Relaxed structures from a DFT study of O on As's site at the As core of the 30° Shockley partial in GaAs (F-43m)

They can include metastable forms and reference structures, such as a clean host or a free molecule. Learned potentials proposed many of the starting structures, and made any amorphous part.

The defect in the dipole's cell (As287Ga288O, charge +1), relaxed in r2SCAN:
576
Lattice="21.4436 -19.6645 0.9696 20.3312 19.6645 -0.8532 0 0 16.0337" pbc="T T T"
As 12.495 9.412 -0.359
Ga 28.721 10.201 -0.288
As 17.186 6.127 -0.183
As 24.147 6.113 -0.153
Ga 19.509 6.93 -0.151
Ga 26.455 6.92 -0.207
As 19.479 9.384 -0.164
As 26.423 9.373 -0.212
Ga 14.831 10.218 -0.233
Ga 21.796 10.18 -0.159
As 14.861 12.679 -0.205
Ga 24.094 13.402 -0.155
Ga 17.251 3.676 -0.118
Ga 24.215 3.66 -0.099
As 21.782 12.637 -0.124
Ga 17.192 13.489 -0.132
As 24.062 15.881 -0.076
Ga 22.019 0.395 0.044
As 17.266 15.945 -0.046
Ga 19.595 16.781 -0.02
As 12.892 -0.456 0.149
Ga 15.162 0.413 0.053
Ga 26.862 -2.857 0.236
Ga 12.981 -2.916 0.286
As 29.298 -6.926 0.401
As 31.651 -3.579 0.395
Ga 10.726 -6.313 0.469
Ga 31.629 -6.059 0.495
As 10.75 -3.897 0.479
As 8.389 -7.023 0.592
Ga 6.073 -3.403 0.67
Ga 34.009 -2.803 0.861
O 6.237 0.111 0.915
Ga 4.295 0.461 0.976
As 41.261 -0.424 1.1
Ga 38.962 0.419 1.161
As 4.274 2.919 1.21
As 34.181 -0.362 1.281
Ga 6.587 3.796 1.284
As 6.643 6.223 1.374
Ga 34.496 3.747 1.505
As 34.529 6.189 1.535
Ga 8.994 6.962 1.561
Ga 11.336 10.269 1.619
As 9.467 -0.618 1.737
As 11.41 2.822 1.688
As 32.197 2.994 1.675
As 13.682 6.133 1.723
Ga 29.908 6.985 1.671
As 29.891 9.428 1.694
Ga 13.737 3.678 1.802
Ga 27.68 3.67 1.849
As 27.621 6.126 1.789
Ga 16.014 6.946 1.807
As 15.999 9.402 1.786
As 22.956 9.377 1.842
Ga 18.325 10.212 1.839
Ga 25.267 10.176 1.804
As 25.255 12.633 1.839
As 18.423 2.854 1.91
As 25.381 2.851 1.91
Ga 20.739 3.664 1.92
As 20.674 6.116 1.861
Ga 22.988 6.923 1.852
As 18.343 12.67 1.875
Ga 20.662 13.487 1.898
As 23.214 -0.421 2.047
As 30.05 -0.406 1.953
Ga 25.518 0.399 2.008
As 20.724 15.948 1.976
Ga 23.035 16.79 1.991
As 16.249 -0.417 2.104
Ga 11.683 0.411 2.083
Ga 18.556 0.406 2.063
As 18.748 -16.784 2.208
Ga 21.06 -15.956 2.177
As 21.039 -3.685 2.19
Ga 16.401 -2.868 2.214
Ga 23.353 -2.871 2.192
As 21.114 -13.502 2.252
Ga 16.501 -12.669 2.312
Ga 23.431 -12.678 2.264
As 16.502 -10.219 2.335
As 23.452 -10.222 2.29
Ga 18.811 -9.405 2.291
Ga 25.774 -9.403 2.333
As 18.787 -6.952 2.273
As 25.768 -6.948 2.306
Ga 14.153 -6.159 2.35
Ga 21.1 -6.137 2.257
As 14.106 -3.703 2.305
As 28.055 -3.674 2.284
Ga 30.378 -2.818 2.321
Ga 28.095 -6.128 2.378
Ga 9.557 -3.001 2.402
Ga 32.181 0.653 2.376
As 30.457 -10.234 2.485
Ga 11.875 -9.446 2.465
As 11.857 -7 2.494
As 32.801 -6.922 2.536
Ga 7.334 0.461 2.536
Ga 7.226 -6.236 2.613
As 7.252 -3.748 2.698
Ga 35.143 -6.142 2.758
As 35.202 -3.686 2.843
Ga 37.558 -2.885 2.937
As 2.988 -0.417 2.904
Ga 0.652 0.422 2.988
As 37.814 -0.433 3.144
Ga 35.526 0.369 3.246
As 7.764 2.838 3.236
As 35.628 2.858 3.459
Ga 10.149 3.594 3.61
As 10.156 6.08 3.598
Ga 33.38 6.987 3.56
Ga 31.087 3.843 3.689
As 31.052 6.259 3.679
Ga 12.489 6.936 3.703
As 12.494 9.411 3.65
Ga 28.731 10.214 3.715
As 14.917 2.854 3.847
As 28.844 2.858 3.841
As 17.184 6.123 3.826
Ga 26.463 6.935 3.799
As 19.485 9.388 3.845
As 26.43 9.388 3.798
Ga 14.827 10.223 3.778
As 14.851 12.687 3.807
As 21.912 2.85 3.933
Ga 17.247 3.67 3.895
Ga 24.217 3.663 3.908
As 24.156 6.117 3.854
Ga 19.508 6.933 3.858
Ga 21.802 10.198 3.851
As 21.81 12.657 3.887
Ga 17.183 13.492 3.882
Ga 24.12 13.467 3.863
As 24.168 15.928 3.946
Ga 22.052 0.399 4.04
Ga 28.917 0.378 3.978
As 17.246 15.949 3.973
Ga 19.573 16.783 3.994
As 19.752 -0.418 4.058
As 26.629 -0.422 4.056
Ga 15.032 0.41 4.078
As 22.21 -16.783 4.17
Ga 17.589 -15.962 4.23
Ga 24.529 -15.949 4.192
As 17.569 -3.689 4.216
As 24.53 -3.688 4.22
Ga 19.873 -2.869 4.184
As 12.696 -0.433 4.186
As 17.644 -13.503 4.298
As 24.593 -13.493 4.268
Ga 19.953 -12.682 4.264
Ga 26.914 -12.653 4.344
As 19.967 -10.225 4.292
Ga 22.282 -9.406 4.291
As 15.323 -6.962 4.339
As 22.265 -6.953 4.271
Ga 17.628 -6.141 4.278
Ga 24.586 -6.14 4.296
Ga 12.928 -2.881 4.295
Ga 26.85 -2.865 4.253
As 13.049 -10.241 4.437
As 26.95 -10.199 4.357
Ga 15.349 -9.412 4.35
As 29.302 -6.922 4.41
As 31.667 -3.577 4.4
Ga 29.288 -9.392 4.463
Ga 10.669 -6.142 4.483
Ga 31.635 -6.058 4.501
As 10.622 -3.659 4.498
As 8.381 -6.994 4.607
Ga 6.123 -2.871 4.735
As 6.397 -0.415 4.725
Ga 34.049 -2.841 4.854
Ga 32.266 0.648 4.861
Ga 4.083 0.418 4.956
As 41.225 -0.418 5.094
Ga 38.917 0.416 5.184
As 4.246 2.874 5.215
As 34.394 -0.429 5.275
Ga 6.585 3.689 5.254
As 6.645 6.149 5.366
Ga 34.518 3.752 5.483
As 34.538 6.193 5.543
As 32.235 2.973 5.636
Ga 8.984 6.942 5.562
Ga 11.33 10.264 5.626
As 11.375 2.792 5.711
As 13.674 6.118 5.736
Ga 29.902 7.001 5.708
As 29.887 9.443 5.713
Ga 13.716 3.656 5.815
Ga 27.672 3.676 5.828
As 27.617 6.132 5.798
Ga 16.007 6.937 5.814
As 15.996 9.395 5.791
As 22.957 9.38 5.85
Ga 18.323 10.206 5.846
Ga 25.266 10.186 5.813
As 30.249 -0.35 5.947
As 18.431 2.856 5.916
As 25.374 2.852 5.919
Ga 20.745 3.666 5.927
As 20.678 6.119 5.868
Ga 22.991 6.926 5.857
As 25.254 12.639 5.851
As 18.341 12.662 5.879
Ga 20.658 13.483 5.899
Ga 18.58 0.407 6.037
Ga 25.48 0.398 6.047
As 20.713 15.94 5.977
Ga 23.021 16.78 5.965
As 16.284 -0.419 6.053
As 23.186 -0.423 6.074
As 18.732 -16.786 6.218
Ga 21.045 -15.956 6.186
As 21.034 -3.685 6.204
Ga 16.401 -2.871 6.207
Ga 23.347 -2.872 6.204
As 21.109 -13.5 6.259
Ga 16.507 -12.665 6.318
Ga 23.425 -12.672 6.271
As 16.503 -10.215 6.347
As 23.452 -10.217 6.298
Ga 18.812 -9.403 6.302
Ga 25.775 -9.393 6.349
As 18.784 -6.95 6.287
As 25.776 -6.938 6.317
Ga 14.156 -6.16 6.344
Ga 21.097 -6.137 6.269
As 14.106 -3.706 6.281
As 28.079 -3.654 6.289
Ga 30.407 -2.781 6.32
Ga 11.616 0.391 6.27
Ga 11.875 -9.445 6.44
As 11.859 -7.001 6.435
Ga 28.107 -6.114 6.386
As 30.452 -10.249 6.492
As 32.794 -6.926 6.547
Ga 7.215 -6.204 6.63
Ga 9.516 -3 6.627
As 7.215 -3.757 6.705
Ga 35.135 -6.142 6.777
As 35.185 -3.684 6.878
As 2.877 -0.421 6.925
Ga 7.357 0.453 6.916
Ga 37.536 -2.872 6.956
Ga 0.591 0.424 6.994
As 37.742 -0.414 7.188
As 9.509 -0.608 7.252
Ga 35.438 0.444 7.328
As 7.755 2.867 7.278
As 35.611 2.903 7.478
Ga 10.147 3.615 7.63
As 10.153 6.092 7.606
Ga 33.374 6.992 7.566
Ga 31.091 3.722 7.674
As 31.072 6.176 7.674
Ga 12.488 6.941 7.709
As 12.494 9.413 7.657
Ga 28.717 10.225 7.727
As 28.817 2.881 7.839
As 17.192 6.133 7.833
Ga 26.456 6.926 7.81
As 26.425 9.38 7.805
Ga 14.83 10.218 7.784
As 14.857 12.678 7.812
Ga 29.004 0.437 7.913
As 21.908 2.848 7.945
As 14.94 2.855 7.851
Ga 17.255 3.682 7.898
Ga 24.215 3.663 7.919
As 24.149 6.116 7.864
Ga 19.513 6.938 7.865
As 19.486 9.391 7.853
Ga 21.802 10.2 7.858
As 21.802 12.656 7.894
Ga 17.187 13.489 7.885
Ga 24.108 13.471 7.865
As 24.138 15.927 7.942
As 26.7 -0.41 8.033
As 17.253 15.944 7.972
Ga 19.579 16.78 7.999
As 19.712 -0.416 8.079
Ga 15.206 0.417 8.067
Ga 22.017 0.397 8.061
As 22.197 -16.782 8.176
Ga 17.589 -15.958 8.244
Ga 24.518 -15.945 8.189
As 17.551 -3.684 8.226
As 24.539 -3.68 8.227
Ga 19.859 -2.866 8.194
As 12.96 -0.452 8.156
As 17.643 -13.5 8.308
As 24.589 -13.493 8.271
Ga 19.953 -12.681 8.274
Ga 26.922 -12.687 8.337
As 19.97 -10.224 8.3
Ga 22.285 -9.405 8.299
As 22.27 -6.95 8.279
Ga 17.615 -6.138 8.289
Ga 24.591 -6.133 8.304
Ga 12.98 -2.913 8.303
Ga 26.861 -2.856 8.254
As 13.027 -10.221 8.445
As 26.953 -10.224 8.359
Ga 15.337 -9.411 8.36
As 15.307 -6.957 8.35
As 29.298 -6.929 8.419
As 31.653 -3.58 8.412
Ga 29.285 -9.401 8.469
Ga 10.724 -6.303 8.485
Ga 31.628 -6.06 8.513
As 10.748 -3.893 8.493
As 8.384 -7 8.607
Ga 6.093 -2.889 8.734
Ga 34.012 -2.802 8.879
As 6.15 -0.416 8.883
Ga 3.912 0.449 8.988
As 41.235 -0.423 9.118
Ga 38.946 0.414 9.179
As 4.219 2.89 9.223
As 34.197 -0.362 9.301
Ga 6.576 3.69 9.282
As 6.638 6.147 9.387
Ga 34.499 3.745 9.522
As 34.53 6.188 9.552
Ga 8.981 6.94 9.574
Ga 11.33 10.261 9.635
As 11.42 2.816 9.7
As 32.199 2.992 9.69
As 13.686 6.135 9.738
Ga 29.909 6.986 9.684
As 29.892 9.427 9.7
As 9.575 -0.612 9.788
Ga 13.737 3.68 9.814
As 27.622 6.126 9.804
Ga 16.015 6.947 9.822
As 15.999 9.403 9.802
Ga 25.268 10.189 9.817
As 25.261 12.643 9.845
As 18.424 2.856 9.927
As 25.381 2.851 9.926
Ga 20.74 3.666 9.937
Ga 27.68 3.67 9.865
As 20.675 6.119 9.878
Ga 22.989 6.927 9.868
As 22.958 9.382 9.857
Ga 18.324 10.211 9.854
As 18.339 12.668 9.891
Ga 20.655 13.484 9.907
As 30.056 -0.406 9.97
Ga 25.516 0.399 10.025
As 20.707 15.94 9.992
Ga 23.016 16.774 9.965
As 16.263 -0.414 10.131
As 23.211 -0.42 10.065
Ga 11.759 0.403 10.089
Ga 18.565 0.407 10.086
As 18.736 -16.787 10.225
Ga 21.043 -15.952 10.193
As 21.037 -3.684 10.206
Ga 16.401 -2.866 10.233
Ga 23.351 -2.869 10.208
As 21.109 -13.499 10.269
Ga 16.502 -12.67 10.329
Ga 23.426 -12.676 10.28
As 23.45 -10.222 10.307
Ga 18.811 -9.406 10.308
As 18.785 -6.952 10.29
As 25.769 -6.953 10.324
Ga 21.098 -6.137 10.274
As 14.106 -3.701 10.323
As 28.055 -3.675 10.301
Ga 30.379 -2.819 10.338
As 16.502 -10.219 10.351
Ga 25.776 -9.41 10.351
Ga 14.152 -6.156 10.368
Ga 28.095 -6.13 10.395
Ga 9.551 -2.999 10.423
Ga 32.19 0.651 10.392
As 30.45 -10.25 10.501
Ga 11.876 -9.443 10.482
As 11.857 -6.998 10.51
As 32.798 -6.928 10.553
Ga 7.223 -6.195 10.626
As 7.244 -3.744 10.685
Ga 35.14 -6.145 10.776
Ga 7.494 0.419 10.82
As 35.201 -3.687 10.863
Ga 37.557 -2.884 10.958
As 2.841 -0.428 10.991
Ga 0.561 0.424 11.054
As 37.829 -0.434 11.181
Ga 35.538 0.367 11.274
As 7.79 2.835 11.283
As 35.628 2.857 11.479
Ga 10.163 3.599 11.624
As 10.161 6.081 11.611
Ga 33.381 6.986 11.576
Ga 31.089 3.842 11.704
As 31.052 6.258 11.693
Ga 12.491 6.938 11.716
As 12.495 9.412 11.667
Ga 28.736 10.198 11.725
As 17.184 6.123 11.843
Ga 26.463 6.932 11.814
As 26.43 9.384 11.808
Ga 14.828 10.224 11.794
As 14.852 12.687 11.824
As 14.914 2.855 11.864
As 28.845 2.858 11.857
Ga 17.245 3.67 11.912
Ga 24.216 3.661 11.925
As 24.155 6.115 11.869
Ga 19.507 6.932 11.875
As 19.485 9.388 11.86
Ga 21.802 10.197 11.865
As 21.811 12.656 11.897
Ga 17.183 13.492 11.899
Ga 24.121 13.464 11.863
As 24.17 15.925 11.931
Ga 28.92 0.378 11.993
As 21.911 2.849 11.95
As 17.248 15.949 11.994
Ga 19.575 16.783 12.013
As 19.752 -0.418 12.084
As 26.63 -0.422 12.072
Ga 15.041 0.412 12.106
Ga 22.051 0.399 12.061
As 22.189 -16.78 12.188
Ga 24.511 -15.941 12.2
As 17.569 -3.689 12.234
As 24.529 -3.688 12.235
Ga 19.873 -2.869 12.202
As 12.706 -0.43 12.219
Ga 17.588 -15.964 12.251
As 17.644 -13.505 12.317
As 24.586 -13.49 12.287
Ga 19.953 -12.683 12.284
As 19.966 -10.226 12.31
Ga 22.281 -9.408 12.308
As 22.264 -6.954 12.288
Ga 17.628 -6.141 12.296
Ga 24.585 -6.14 12.31
Ga 12.932 -2.878 12.316
Ga 26.849 -2.865 12.269
Ga 26.919 -12.682 12.352
As 26.953 -10.22 12.37
Ga 15.349 -9.412 12.367
As 15.323 -6.963 12.357
As 29.301 -6.927 12.426
As 31.667 -3.579 12.418
As 13.048 -10.241 12.453
Ga 29.286 -9.399 12.478
Ga 10.672 -6.144 12.503
Ga 31.633 -6.061 12.518
As 10.626 -3.66 12.517
As 8.39 -7.016 12.595
Ga 6.126 -2.879 12.717
Ga 34.049 -2.842 12.873
Ga 4.086 0.418 12.948
Ga 32.269 0.648 12.878
As 6.395 -0.428 12.96
As 41.233 -0.421 13.185
Ga 38.923 0.414 13.242
As 4.244 2.875 13.215
As 34.395 -0.43 13.297
Ga 6.587 3.675 13.282
As 6.649 6.138 13.388
Ga 34.518 3.752 13.502
As 34.537 6.193 13.56
Ga 8.986 6.939 13.576
Ga 11.33 10.262 13.643
As 11.362 2.798 13.735
As 32.235 2.974 13.654
Ga 29.903 6.994 13.724
As 29.889 9.434 13.727
Ga 13.713 3.653 13.834
Ga 27.671 3.674 13.844
As 13.671 6.116 13.751
As 27.617 6.13 13.813
Ga 16.006 6.936 13.831
As 15.997 9.395 13.807
Ga 25.263 10.164 13.825
As 18.428 2.853 13.933
As 25.374 2.85 13.935
Ga 20.742 3.663 13.944
As 20.674 6.114 13.885
Ga 22.988 6.918 13.873
As 22.952 9.37 13.864
Ga 18.324 10.206 13.86
As 25.247 12.616 13.855
As 18.347 12.666 13.895
Ga 20.666 13.487 13.907
Ga 23.048 16.789 13.937
As 30.25 -0.35 13.963
As 20.733 15.949 13.991
As 16.273 -0.421 14.085
As 23.188 -0.424 14.091
Ga 18.574 0.405 14.062
Ga 25.482 0.398 14.063
As 18.734 -16.785 14.241
Ga 21.047 -15.957 14.208
As 21.035 -3.686 14.221
Ga 16.403 -2.873 14.227
Ga 23.348 -2.873 14.22
As 21.109 -13.502 14.282
Ga 16.506 -12.666 14.335
Ga 23.425 -12.673 14.292
As 23.452 -10.218 14.316
Ga 18.812 -9.404 14.319
As 18.785 -6.952 14.304
As 25.776 -6.939 14.329
Ga 21.097 -6.138 14.286
As 14.109 -3.708 14.301
As 28.078 -3.654 14.305
Ga 30.406 -2.781 14.336
Ga 11.573 0.4 14.282
As 16.504 -10.216 14.364
Ga 25.776 -9.395 14.357
Ga 14.158 -6.162 14.363
Ga 28.106 -6.114 14.4
As 30.452 -10.251 14.508
Ga 11.875 -9.449 14.457
As 11.861 -7.004 14.453
As 32.795 -6.927 14.564
Ga 7.228 -6.294 14.625
Ga 9.528 -3.006 14.648
As 7.243 -3.832 14.651
Ga 35.135 -6.143 14.795
As 35.186 -3.685 14.898
Ga 37.538 -2.874 14.977
As 3.045 -0.424 15.008
Ga 0.699 0.417 15.064
As 37.732 -0.415 15.223
Ga 7.21 0.466 15.245
As 9.402 -0.616 15.292
As 7.727 2.882 15.345
Ga 35.431 0.447 15.354
As 35.612 2.904 15.498
As 10.148 6.091 15.625
Ga 33.373 6.99 15.584
Ga 10.137 3.612 15.662
Ga 31.09 3.722 15.692
As 31.071 6.176 15.693
Ga 12.486 6.938 15.726
Ga 29.004 0.437 15.928
As 14.931 2.852 15.87
As 28.816 2.881 15.855
As 26.701 -0.41 16.049
As 21.908 2.846 15.961
As 19.713 -0.418 16.098
As 22.221 -16.783 16.193
Ga 24.539 -15.95 16.202
As 17.554 -3.686 16.244
As 24.54 -3.681 16.242
Ga 19.861 -2.868 16.211
Ga 17.59 -15.957 16.265
As 17.643 -13.5 16.327
As 24.597 -13.494 16.291
Ga 19.953 -12.681 16.293
Ga 26.922 -12.667 16.344
As 19.97 -10.225 16.318
Ga 22.285 -9.405 16.317
As 22.271 -6.951 16.296
Ga 17.617 -6.139 16.306
Ga 24.591 -6.134 16.318
As 26.952 -10.21 16.371
Ga 15.337 -9.413 16.377
As 15.309 -6.96 16.368
As 13.027 -10.222 16.463
Ga 29.287 -9.397 16.483
